Relaxed surfaces of Bi2InSe4 (R-3m)

Miller indices refer to the conventional cell with roughly a = 4.2 Å, c = 40.3 Å. A slab's termination, or an adsorbate's site, needn't be the most stable one. Unless it was free, the lattice is the bulk crystal's, which may come from another functional.

A (0001) slab (Bi2InSe4), relaxed in r2SCAN+rVV10:
7
Lattice="4.1535 0 0 -2.0768 3.5971 0 0 0 24.75" pbc="T T F"
Se 0 0 7.235
Bi 0 2.398 8.759
Se 2.077 1.199 10.747
In 0 0 12.375
Se 0 2.398 14.003
Bi 2.077 1.199 15.991
Se 0 0 17.515
